Relaxed structures: Cu6Sn5 with Ni on 6 of 12 Cu sites

The cell and atoms relaxed within their starting symmetry. The learned potential PET-MAD chose the sites of any additives.

The crystal (Cu6Ni6Sn10), relaxed in r2SCAN:
{"group": "C2/c", "cell": {"a": 10.994, "b": 7.07, "c": 9.624, "beta": 99.91}, "sites": [["Cu", "4a", 0, 0, 0], ["Cu", "8f", 0.1948, 0.0009, 0.4005], ["Ni", "4e", 0, 0.1548, 0.25], ["Ni", "8f", 0.1028, 0.4891, 0.2014], ["Sn", "4e", 0, 0.2012, 0.75], ["Sn", "8f", 0.1015, 0.3531, 0.4584], ["Sn", "8f", 0.2082, 0.1661, 0.1518]]}
